Relaxed structures from a DFT study of AlH(CH3)2 adsorbed on Al-terminated RuAl(100)

They can include metastable forms and reference structures, such as a clean host or a free molecule. Learned potentials proposed many of the starting structures, and made any amorphous part.

A slab (Al49C2H7Ru36), relaxed in rev-vdW-DF2 with the first 48 atoms held:
94
Lattice="10.7907 0 0 -4.1503 9.9606 0 0 0 25" pbc="T T F"
Al 0 0 6
Al 4.15 0.83 6
Al 8.3 1.66 6
Al 1.66 2.49 6
Al 5.81 3.32 6
Al -0.83 4.15 6
Al 3.32 4.98 6
Al 7.471 5.81 6
Al 0.83 6.64 6
Al 4.98 7.471 6
Al -1.66 8.3 6
Al 2.49 9.131 6
Ru 2.075 0.415 7.496
Ru 6.225 1.245 7.496
Ru -0.415 2.075 7.496
Ru 3.735 2.905 7.496
Ru 7.886 3.735 7.496
Ru 1.245 4.565 7.496
Ru 5.395 5.395 7.496
Ru -1.245 6.225 7.496
Ru 2.905 7.056 7.496
Ru 7.055 7.886 7.496
Ru 0.415 8.716 7.496
Ru 4.565 9.546 7.496
Al 0 0 8.993
Al 4.15 0.83 8.993
Al 8.3 1.66 8.993
Al 1.66 2.49 8.993
Al 5.81 3.32 8.993
Al -0.83 4.15 8.993
Al 3.32 4.98 8.993
Al 7.471 5.81 8.993
Al 0.83 6.64 8.993
Al 4.98 7.471 8.993
Al -1.66 8.3 8.993
Al 2.49 9.131 8.993
Ru 2.075 0.415 10.489
Ru 6.225 1.245 10.489
Ru -0.415 2.075 10.489
Ru 3.735 2.905 10.489
Ru 7.886 3.735 10.489
Ru 1.245 4.565 10.489
Ru 5.395 5.395 10.489
Ru -1.245 6.225 10.489
Ru 2.905 7.056 10.489
Ru 7.055 7.886 10.489
Ru 0.415 8.716 10.489
Ru 4.565 9.546 10.489
Al 10.789 -0.001 11.954
Al 4.147 0.863 11.983
Al 8.289 1.659 11.956
Al 1.692 2.501 11.985
Al 5.782 3.32 12.007
Al -0.821 4.156 11.96
Al 3.329 4.956 12.008
Al 7.46 5.806 11.965
Al 0.836 6.63 11.958
Al 4.977 7.459 11.965
Al -1.66 8.298 11.953
Al 2.492 9.136 11.961
Ru 2.074 0.412 13.503
Ru 6.22 1.257 13.521
Ru -0.431 2.069 13.491
Ru 7.901 3.738 13.512
Ru 1.261 4.568 13.529
Ru 5.383 5.381 13.543
Ru -1.249 6.228 13.515
Ru 2.903 7.065 13.525
Ru 7.06 7.891 13.495
Ru 0.414 8.702 13.492
Ru 4.569 9.546 13.515
Ru 3.747 2.922 13.864
Al 4.165 0.726 14.793
Al 8.293 1.653 14.778
Al 1.556 2.461 14.788
Al -0.818 4.155 14.774
Al 7.457 5.819 14.774
Al 0.818 6.639 14.774
Al 4.998 7.468 14.768
Al -1.667 8.302 14.781
Al 2.49 9.144 14.775
Al -4.145 9.955 14.78
Al 5.971 3.35 14.936
Al 3.294 5.11 14.948
Al 3.92 3.098 16.497
H 5.658 3.317 16.661
H 3.104 5.995 16.955
C 3.307 4.951 17.262
H 3.86 0.783 17.744
H 2.404 4.641 17.814
C 3.426 1.785 17.902
H 2.333 1.647 17.966
H 4.144 5.053 17.975
H 3.777 2.136 18.887

A slab (Al49C2H7Ru36), relaxed in rev-vdW-DF2 with the first 48 atoms held:
94
Lattice="10.7907 0 0 -4.1503 9.9606 0 0 0 25" pbc="T T F"
Al 0 0 6
Al 4.15 0.83 6
Al 8.3 1.66 6
Al 1.66 2.49 6
Al 5.81 3.32 6
Al -0.83 4.15 6
Al 3.32 4.98 6
Al 7.471 5.81 6
Al 0.83 6.64 6
Al 4.98 7.471 6
Al -1.66 8.3 6
Al 2.49 9.131 6
Ru 2.075 0.415 7.496
Ru 6.225 1.245 7.496
Ru -0.415 2.075 7.496
Ru 3.735 2.905 7.496
Ru 7.886 3.735 7.496
Ru 1.245 4.565 7.496
Ru 5.395 5.395 7.496
Ru -1.245 6.225 7.496
Ru 2.905 7.056 7.496
Ru 7.055 7.886 7.496
Ru 0.415 8.716 7.496
Ru 4.565 9.546 7.496
Al 0 0 8.993
Al 4.15 0.83 8.993
Al 8.3 1.66 8.993
Al 1.66 2.49 8.993
Al 5.81 3.32 8.993
Al -0.83 4.15 8.993
Al 3.32 4.98 8.993
Al 7.471 5.81 8.993
Al 0.83 6.64 8.993
Al 4.98 7.471 8.993
Al -1.66 8.3 8.993
Al 2.49 9.131 8.993
Ru 2.075 0.415 10.489
Ru 6.225 1.245 10.489
Ru -0.415 2.075 10.489
Ru 3.735 2.905 10.489
Ru 7.886 3.735 10.489
Ru 1.245 4.565 10.489
Ru 5.395 5.395 10.489
Ru -1.245 6.225 10.489
Ru 2.905 7.056 10.489
Ru 7.055 7.886 10.489
Ru 0.415 8.716 10.489
Ru 4.565 9.546 10.489
Al 4.167 0.832 11.962
Al 8.303 1.631 12.007
Al 1.653 2.49 11.959
Al 5.813 3.302 11.961
Al -0.831 4.145 11.96
Al 3.317 4.988 11.96
Al 7.47 5.811 11.953
Al 0.834 6.645 11.962
Al 4.967 7.5 11.986
Al -1.657 8.302 11.955
Al 2.517 9.137 12.007
Al 6.609 9.96 11.984
Ru 2.092 0.421 13.495
Ru 6.243 1.23 13.537
Ru -0.428 2.073 13.524
Ru 3.726 2.913 13.517
Ru 7.882 3.748 13.511
Ru 1.244 4.564 13.501
Ru 5.396 5.375 13.493
Ru -1.249 6.226 13.505
Ru 2.899 7.068 13.534
Ru 7.057 7.887 13.5
Ru 0.408 8.714 13.523
Ru 4.551 9.556 13.865
Al 0.106 0.018 14.794
Al 4.163 0.847 14.768
Al 1.644 2.493 14.778
Al 5.806 3.298 14.774
Al -0.824 4.155 14.777
Al 3.311 4.991 14.78
Al 7.471 5.817 14.775
Al 0.82 6.625 14.774
Al 5.008 7.363 14.789
Al -1.662 8.296 14.777
Al 8.274 1.819 14.936
Al 2.363 9.101 14.949
Al 4.373 9.728 16.496
H 8.303 1.506 16.661
H 1.475 8.918 16.959
C 2.521 9.115 17.263
H 6.693 9.658 17.734
H 2.829 8.209 17.811
C 5.687 9.233 17.899
H 5.816 8.139 17.969
H 2.426 9.949 17.98
H 5.344 9.593 18.883

A slab (Al49C2H7Ru36), relaxed in rev-vdW-DF2 with the first 48 atoms held:
94
Lattice="10.7907 0 0 -4.1503 9.9606 0 0 0 25" pbc="T T F"
Al 0 0 6
Al 4.15 0.83 6
Al 8.3 1.66 6
Al 1.66 2.49 6
Al 5.81 3.32 6
Al -0.83 4.15 6
Al 3.32 4.98 6
Al 7.471 5.81 6
Al 0.83 6.64 6
Al 4.98 7.471 6
Al -1.66 8.3 6
Al 2.49 9.131 6
Ru 2.075 0.415 7.496
Ru 6.225 1.245 7.496
Ru -0.415 2.075 7.496
Ru 3.735 2.905 7.496
Ru 7.886 3.735 7.496
Ru 1.245 4.565 7.496
Ru 5.395 5.395 7.496
Ru -1.245 6.225 7.496
Ru 2.905 7.056 7.496
Ru 7.055 7.886 7.496
Ru 0.415 8.716 7.496
Ru 4.565 9.546 7.496
Al 0 0 8.993
Al 4.15 0.83 8.993
Al 8.3 1.66 8.993
Al 1.66 2.49 8.993
Al 5.81 3.32 8.993
Al -0.83 4.15 8.993
Al 3.32 4.98 8.993
Al 7.471 5.81 8.993
Al 0.83 6.64 8.993
Al 4.98 7.471 8.993
Al -1.66 8.3 8.993
Al 2.49 9.131 8.993
Ru 2.075 0.415 10.489
Ru 6.225 1.245 10.489
Ru -0.415 2.075 10.489
Ru 3.735 2.905 10.489
Ru 7.886 3.735 10.489
Ru 1.245 4.565 10.489
Ru 5.395 5.395 10.489
Ru -1.245 6.225 10.489
Ru 2.905 7.056 10.489
Ru 7.055 7.886 10.489
Ru 0.415 8.716 10.489
Ru 4.565 9.546 10.489
Al 4.182 0.829 11.988
Al 8.274 1.651 12.006
Al 1.658 2.486 11.954
Al 5.823 3.288 11.983
Al -0.834 4.144 11.959
Al 3.32 4.983 11.953
Al 7.472 5.805 11.957
Al 0.833 6.649 11.96
Al 4.976 7.49 11.962
Al -1.652 8.304 11.961
Al 2.487 9.158 12.011
Al 6.624 9.958 11.965
Ru 2.061 0.41 13.502
Ru -0.406 2.077 13.523
Ru 3.735 2.902 13.494
Ru 7.888 3.724 13.527
Ru 1.249 4.561 13.497
Ru 5.394 5.412 13.488
Ru -1.25 6.226 13.495
Ru 2.908 7.047 13.524
Ru 7.067 7.88 13.52
Ru 0.428 8.72 13.533
Ru 4.547 9.56 13.546
Ru 6.241 1.228 13.867
Al 4.044 0.822 14.816
Al 1.668 2.498 14.779
Al 5.776 3.423 14.789
Al -0.823 4.167 14.768
Al 3.318 4.971 14.773
Al 7.476 5.798 14.778
Al 0.815 6.624 14.759
Al 4.991 7.484 14.766
Al -1.642 8.297 14.782
Al 6.627 9.947 14.774
Al 8.425 1.702 14.928
Al 2.513 8.979 14.965
Al 6.414 1.084 16.494
H 9.238 1.911 16.99
H 1.991 8.077 17.113
C 2.544 9.025 17.205
C 8.177 1.838 17.3
H 5.215 1.665 17.42
H 3.588 8.791 17.461
H 7.906 2.845 17.657
H 2.087 9.477 18.107
H 8.22 1.159 18.169

A slab (Al49C2H7Ru36), relaxed in rev-vdW-DF2 with the first 48 atoms held:
94
Lattice="10.7907 0 0 -4.1503 9.9606 0 0 0 25" pbc="T T F"
Al 0 0 6
Al 4.15 0.83 6
Al 8.3 1.66 6
Al 1.66 2.49 6
Al 5.81 3.32 6
Al -0.83 4.15 6
Al 3.32 4.98 6
Al 7.471 5.81 6
Al 0.83 6.64 6
Al 4.98 7.471 6
Al -1.66 8.3 6
Al 2.49 9.131 6
Ru 2.075 0.415 7.496
Ru 6.225 1.245 7.496
Ru -0.415 2.075 7.496
Ru 3.735 2.905 7.496
Ru 7.886 3.735 7.496
Ru 1.245 4.565 7.496
Ru 5.395 5.395 7.496
Ru -1.245 6.225 7.496
Ru 2.905 7.056 7.496
Ru 7.055 7.886 7.496
Ru 0.415 8.716 7.496
Ru 4.565 9.546 7.496
Al 0 0 8.993
Al 4.15 0.83 8.993
Al 8.3 1.66 8.993
Al 1.66 2.49 8.993
Al 5.81 3.32 8.993
Al -0.83 4.15 8.993
Al 3.32 4.98 8.993
Al 7.471 5.81 8.993
Al 0.83 6.64 8.993
Al 4.98 7.471 8.993
Al -1.66 8.3 8.993
Al 2.49 9.131 8.993
Ru 2.075 0.415 10.489
Ru 6.225 1.245 10.489
Ru -0.415 2.075 10.489
Ru 3.735 2.905 10.489
Ru 7.886 3.735 10.489
Ru 1.245 4.565 10.489
Ru 5.395 5.395 10.489
Ru -1.245 6.225 10.489
Ru 2.905 7.056 10.489
Ru 7.055 7.886 10.489
Ru 0.415 8.716 10.489
Ru 4.565 9.546 10.489
Al 4.183 0.829 11.986
Al 8.273 1.652 12.007
Al 1.661 2.49 11.953
Al 5.822 3.291 11.984
Al -0.834 4.147 11.96
Al 3.32 4.983 11.955
Al 7.473 5.804 11.959
Al 0.833 6.646 11.962
Al 4.976 7.486 11.962
Al -1.651 8.3 11.96
Al 2.485 9.158 12.007
Al 6.622 9.955 11.961
Ru 2.056 0.408 13.493
Ru -0.402 2.076 13.511
Ru 3.736 2.907 13.5
Ru 7.889 3.722 13.524
Ru 1.247 4.562 13.505
Ru 5.394 5.413 13.495
Ru -1.246 6.224 13.501
Ru 2.906 7.049 13.523
Ru 7.066 7.88 13.517
Ru 0.43 8.714 13.534
Ru 4.544 9.556 13.537
Ru 6.24 1.236 13.866
Al 4.04 0.814 14.789
Al 1.666 2.494 14.775
Al 5.786 3.425 14.794
Al -0.828 4.158 14.777
Al 3.317 4.976 14.777
Al 7.479 5.797 14.778
Al 0.82 6.625 14.774
Al 4.991 7.489 14.768
Al -1.647 8.296 14.78
Al 6.621 9.948 14.774
Al 8.458 1.697 14.936
Al 2.512 9.001 14.95
Al 6.468 1.137 16.496
H 8.157 1.603 16.661
H 2.69 8.111 16.963
C 2.464 9.152 17.263
H 5.523 3.251 17.742
H 1.507 9.085 17.808
C 5.505 2.158 17.901
H 4.442 1.868 17.965
H 3.267 9.39 17.984
H 5.963 1.967 18.886
